Relaxed structures: Pm-3m ZrRu(111) on Pmmn Cu3Ge(100)

4 cells of ZrRu(111) on 3 of Cu3Ge(100), with [10-1] along [001]; the film is strained by −1.8% and −1.8% in the plane and +2.3% along its normal. The learned potential PET-MAD placed the film on the substrate, for up to three pairs of terminations. DFT then relaxed up to 6 Å on each side of the interface, with the rest of the substrate held and the rest of the film rigid, and the same atoms of each slab alone.

The interface (54 Cu, 18 Ge, 28 Ru and 28 Zr atoms), relaxed in r2SCAN+rVV10:
128
Lattice="4.5194 0 0 0 15.6545 0 0 0 38.4" pbc="T T F"
Ge 3.746 2.613 6.913
Ge 3.746 7.831 6.913
Ge 3.746 13.049 6.913
Cu 3.767 0.004 7.046
Cu 3.767 5.222 7.046
Cu 3.767 10.44 7.046
Cu 1.512 1.326 7.059
Cu 1.51 3.897 7.06
Cu 1.512 6.544 7.059
Cu 1.51 9.116 7.06
Cu 1.512 11.762 7.059
Cu 1.51 14.334 7.06
Ge 0.799 0.003 9.08
Cu 3.017 1.333 9.113
Cu 0.712 2.611 9.123
Cu 3.018 3.891 9.111
Ge 0.799 5.221 9.08
Cu 3.017 6.551 9.113
Cu 0.712 7.829 9.123
Cu 3.018 9.109 9.111
Ge 0.799 10.439 9.08
Cu 3.017 11.769 9.113
Cu 0.712 13.048 9.123
Cu 3.018 14.327 9.111
Cu 3.786 0 11.164
Cu 1.521 1.298 11.167
Ge 3.74 2.609 11.196
Cu 1.52 3.921 11.166
Cu 3.786 5.218 11.164
Cu 1.521 6.516 11.167
Ge 3.74 7.828 11.196
Cu 1.52 9.139 11.166
Cu 3.786 10.437 11.164
Cu 1.521 11.735 11.167
Ge 3.74 13.046 11.196
Cu 1.52 14.357 11.166
Ge 0.798 0.004 13.234
Ge 0.795 5.219 13.236
Ge 0.799 10.437 13.236
Cu 3.009 1.312 13.257
Cu 0.742 2.615 13.277
Cu 3.005 3.91 13.251
Cu 2.993 6.534 13.258
Cu 0.749 7.832 13.273
Cu 3.01 9.124 13.263
Cu 3.012 11.756 13.26
Cu 0.75 13.044 13.271
Cu 2.997 14.345 13.258
Cu 3.785 0 15.346
Cu 1.515 1.278 15.331
Ge 3.705 2.614 15.339
Cu 1.526 3.939 15.342
Cu 3.793 5.222 15.333
Ge 3.697 7.816 15.341
Cu 1.524 9.152 15.341
Cu 3.801 10.449 15.326
Cu 1.529 11.726 15.335
Cu 1.507 14.369 15.346
Cu 1.506 6.498 15.352
Ge 3.721 13.073 15.35
Cu 3.034 1.285 17.416
Cu 0.701 2.61 17.417
Cu 3.054 3.974 17.427
Cu 2.914 6.571 17.447
Cu 0.751 7.89 17.382
Cu 3.062 9.077 17.424
Ge 0.751 10.426 17.45
Cu 3.087 11.822 17.409
Cu 0.807 12.934 17.441
Cu 2.917 14.342 17.448
Ge 0.823 0.06 17.46
Ge 0.806 5.15 17.481
Ru 0.027 6.486 19.419
Ru 2.234 10.483 19.427
Ru 0.079 14.398 19.416
Ru 2.28 2.63 19.463
Zr 0.022 1.352 20.011
Zr 2.309 5.216 20.03
Zr 4.514 9.128 19.984
Zr 2.311 13.068 20
Ru 2.302 0.015 21.203
Ru 0.034 3.931 21.227
Ru 2.283 7.842 21.196
Ru 0.018 11.754 21.2
Zr 2.29 2.619 22.047
Zr 0.028 6.541 22.035
Zr 2.278 10.451 22.03
Zr 0.04 14.366 22.028
Ru 0.032 1.317 23.045
Ru 2.29 5.236 23.047
Ru 0.02 9.147 23.039
Ru 2.29 13.062 23.04
Zr 2.293 0.012 23.93
Zr 0.029 3.93 23.939
Zr 2.286 7.846 23.931
Zr 0.025 11.759 23.926
Ru 2.288 2.624 24.921
Ru 0.028 6.538 24.921
Ru 2.288 10.451 24.921
Ru 0.028 14.365 24.921
Zr 0.028 1.319 25.882
Zr 2.288 5.233 25.882
Zr 0.028 9.147 25.882
Zr 2.288 13.06 25.882
Ru 2.288 0.014 26.848
Ru 0.029 3.927 26.848
Ru 2.288 7.841 26.848
Ru 0.029 11.754 26.848
Zr 2.29 2.624 27.817
Zr 0.03 6.537 27.817
Zr 2.29 10.451 27.817
Zr 0.03 14.365 27.817
Ru 0.03 1.318 28.785
Ru 2.29 5.231 28.785
Ru 0.03 9.145 28.785
Ru 2.29 13.059 28.785
Zr 2.292 0.013 29.782
Zr 0.033 3.927 29.782
Zr 2.292 7.84 29.782
Zr 0.033 11.754 29.782
Ru 2.29 2.623 30.559
Ru 0.03 6.536 30.559
Ru 2.29 10.45 30.559
Ru 0.03 14.364 30.559
Zr 0.033 1.322 31.53
Zr 2.293 5.236 31.53
Zr 0.033 9.149 31.53
Zr 2.293 13.063 31.53

The strained slab of Pm-3m ZrRu(111) alone (28 Ru and 28 Zr atoms), relaxed in r2SCAN+rVV10:
56
Lattice="4.5194 0 0 0 15.6545 0 0 0 25.6" pbc="T T F"
Ru 2.275 2.629 6.783
Ru 0.015 6.543 6.783
Ru 2.275 10.457 6.783
Ru 0.015 14.37 6.783
Zr 0.015 1.33 7.4
Zr 2.275 5.244 7.4
Zr 0.015 9.158 7.4
Zr 2.275 13.071 7.4
Ru 2.275 0.023 8.414
Ru 0.015 3.937 8.414
Ru 2.275 7.85 8.414
Ru 0.015 11.764 8.414
Zr 2.275 2.634 9.308
Zr 0.015 6.548 9.308
Zr 2.275 10.461 9.308
Zr 0.015 14.375 9.308
Ru 0.015 1.332 10.29
Ru 2.275 5.246 10.29
Ru 0.015 9.16 10.29
Ru 2.275 13.073 10.29
Zr 2.275 0.026 11.231
Zr 0.015 3.94 11.231
Zr 2.275 7.853 11.231
Zr 0.015 11.767 11.231
Ru 2.275 2.638 12.197
Ru 0.015 6.551 12.197
Ru 2.275 10.465 12.197
Ru 0.015 14.378 12.197
Zr 0.015 1.333 13.158
Zr 2.275 5.247 13.158
Zr 0.015 9.16 13.158
Zr 2.275 13.074 13.158
Ru 2.275 0.027 14.125
Ru 0.016 3.941 14.125
Ru 2.275 7.854 14.125
Ru 0.016 11.768 14.125
Zr 2.277 2.637 15.093
Zr 0.017 6.551 15.093
Zr 2.277 10.465 15.093
Zr 0.017 14.378 15.093
Ru 0.017 1.331 16.061
Ru 2.277 5.245 16.061
Ru 0.017 9.159 16.061
Ru 2.277 13.072 16.061
Zr 2.28 0.027 17.058
Zr 0.02 3.94 17.058
Zr 2.28 7.854 17.058
Zr 0.02 11.768 17.058
Ru 2.277 2.636 17.835
Ru 0.018 6.55 17.835
Ru 2.277 10.463 17.835
Ru 0.018 14.377 17.835
Zr 0.02 1.336 18.807
Zr 2.28 5.249 18.807
Zr 0.02 9.163 18.807
Zr 2.28 13.077 18.807

The interface (54 Cu, 18 Ge, 28 Ru and 28 Zr atoms), relaxed in r2SCAN+rVV10:
128
Lattice="4.5194 0 0 0 15.6545 0 0 0 38.4" pbc="T T F"
Ge 3.746 2.613 6.9
Ge 3.746 7.831 6.9
Ge 3.746 13.049 6.9
Cu 3.767 0.004 7.034
Cu 1.512 1.326 7.046
Cu 1.51 3.897 7.047
Cu 3.767 5.222 7.034
Cu 1.512 6.544 7.046
Cu 1.51 9.116 7.047
Cu 3.767 10.44 7.034
Cu 1.512 11.762 7.046
Cu 1.51 14.334 7.047
Ge 0.799 0.003 9.067
Cu 3.017 1.333 9.101
Cu 0.712 2.611 9.111
Cu 3.018 3.891 9.099
Ge 0.799 5.221 9.067
Cu 3.017 6.551 9.101
Cu 0.712 7.829 9.111
Cu 3.018 9.109 9.099
Ge 0.799 10.439 9.067
Cu 3.017 11.769 9.101
Cu 0.712 13.048 9.111
Cu 3.018 14.327 9.099
Cu 3.786 0 11.151
Cu 1.521 1.298 11.155
Ge 3.74 2.609 11.183
Cu 1.52 3.921 11.154
Cu 3.786 5.218 11.151
Cu 1.521 6.516 11.155
Ge 3.74 7.828 11.183
Cu 1.52 9.139 11.154
Cu 3.786 10.437 11.151
Cu 1.521 11.735 11.155
Ge 3.74 13.046 11.183
Cu 1.52 14.357 11.154
Cu 0.757 2.533 13.198
Cu 3.043 3.876 13.187
Ge 0.83 5.236 13.195
Cu 0.762 7.851 13.224
Cu 2.994 9.21 13.181
Cu 3.015 1.239 13.292
Cu 3.006 6.566 13.269
Ge 0.75 10.572 13.262
Cu 2.955 11.819 13.306
Ge 0.77 15.605 13.265
Cu 0.727 13.086 13.351
Cu 2.994 14.343 13.386
Cu 1.574 3.781 15.155
Cu 3.835 5.098 15.237
Ge 3.74 8.058 15.215
Cu 1.469 9.308 15.232
Cu 1.463 1.252 15.31
Ge 3.797 2.544 15.299
Cu 1.49 6.671 15.331
Cu 3.724 10.562 15.352
Ge 3.671 13.061 15.545
Cu 1.398 14.374 15.456
Cu 3.633 0.18 16.36
Cu 1.488 11.748 16.361
Ge 1.202 5.034 17.068
Cu 3.39 6.693 17.057
Cu 2.446 2.615 17.373
Cu 2.687 9.355 17.373
Ge 1.353 0.347 17.636
Cu 3.728 11.626 17.654
Cu 2.525 13.846 17.708
Cu 0.251 13.838 17.765
Cu 0.174 2.466 17.925
Cu 1.193 7.257 18.035
Ge 0.45 9.593 18.163
Cu 3.571 4.687 18.32
Zr 3.597 0.347 19.317
Zr 1.497 11.899 19.313
Zr 1.334 4.293 19.627
Zr 3.475 7.755 19.59
Ru 1.374 14.593 20.222
Ru 3.636 10.577 20.314
Ru 3.58 2.864 20.425
Ru 1.281 6.727 20.715
Zr 3.664 13.285 21.134
Zr 1.336 1.536 21.271
Zr 1.329 9.357 21.308
Zr 3.588 5.408 21.51
Ru 3.613 0.211 22.213
Ru 1.381 11.988 22.175
Ru 1.338 4.107 22.404
Ru 3.58 8.089 22.368
Zr 3.609 10.711 23.201
Zr 1.368 14.562 23.165
Zr 3.602 2.784 23.265
Zr 1.335 6.791 23.349
Ru 1.347 1.505 24.197
Ru 1.347 9.4 24.218
Ru 3.621 13.285 24.152
Ru 3.6 5.44 24.278
Zr 3.609 0.233 25.155
Zr 1.349 4.146 25.155
Zr 3.609 8.06 25.155
Zr 1.349 11.973 25.155
Ru 3.609 2.841 26.116
Ru 1.349 6.755 26.116
Ru 3.609 10.669 26.116
Ru 1.349 14.582 26.116
Zr 1.351 1.537 27.092
Zr 3.611 5.451 27.092
Zr 1.351 9.364 27.092
Zr 3.611 13.278 27.092
Ru 3.611 0.231 28.042
Ru 1.351 4.144 28.042
Ru 3.611 8.058 28.042
Ru 1.351 11.971 28.042
Zr 3.611 2.84 29.011
Zr 1.351 6.754 29.011
Zr 3.611 10.667 29.011
Zr 1.351 14.581 29.011
Ru 1.353 1.534 29.881
Ru 3.612 5.447 29.881
Ru 1.353 9.361 29.881
Ru 3.612 13.275 29.881
Zr 3.613 0.228 30.959
Zr 1.353 4.141 30.959
Zr 3.613 8.055 30.959
Zr 1.353 11.969 30.959
Ru 3.61 2.835 31.523
Ru 1.35 6.749 31.523
Ru 3.61 10.663 31.523
Ru 1.35 14.576 31.523

The strained slab of Pm-3m ZrRu(111) alone (28 Ru and 28 Zr atoms), relaxed in r2SCAN+rVV10:
56
Lattice="4.5194 0 0 0 15.6545 0 0 0 25.6" pbc="T T F"
Zr 3.579 0.343 6.808
Zr 1.32 4.257 6.808
Zr 3.579 8.17 6.808
Zr 1.32 12.084 6.808
Ru 3.58 2.953 7.776
Ru 1.32 6.867 7.776
Ru 3.58 10.78 7.776
Ru 1.32 14.694 7.776
Zr 1.32 1.649 8.572
Zr 3.58 5.562 8.572
Zr 1.32 9.476 8.572
Zr 3.58 13.39 8.572
Ru 3.58 0.344 9.556
Ru 1.32 4.257 9.556
Ru 3.58 8.171 9.556
Ru 1.32 12.085 9.556
Zr 3.579 2.955 10.524
Zr 1.32 6.869 10.524
Zr 3.579 10.783 10.524
Zr 1.32 14.696 10.524
Ru 1.32 1.651 11.508
Ru 3.579 5.565 11.508
Ru 1.32 9.478 11.508
Ru 3.579 13.392 11.508
Zr 3.58 0.346 12.438
Zr 1.32 4.259 12.438
Zr 3.58 8.173 12.438
Zr 1.32 12.086 12.438
Ru 3.58 2.954 13.4
Ru 1.32 6.868 13.4
Ru 3.58 10.782 13.4
Ru 1.32 14.695 13.4
Zr 1.321 1.65 14.375
Zr 3.581 5.564 14.375
Zr 1.321 9.477 14.375
Zr 3.581 13.391 14.375
Ru 3.581 0.344 15.325
Ru 1.321 4.257 15.325
Ru 3.581 8.171 15.325
Ru 1.321 12.084 15.325
Zr 3.582 2.953 16.294
Zr 1.322 6.867 16.294
Zr 3.582 10.78 16.294
Zr 1.322 14.694 16.294
Ru 1.323 1.647 17.164
Ru 3.583 5.56 17.164
Ru 1.323 9.474 17.164
Ru 3.583 13.388 17.164
Zr 3.584 0.341 18.242
Zr 1.324 4.254 18.242
Zr 3.584 8.168 18.242
Zr 1.324 12.082 18.242
Ru 3.58 2.948 18.806
Ru 1.321 6.862 18.806
Ru 3.58 10.776 18.806
Ru 1.321 14.689 18.806
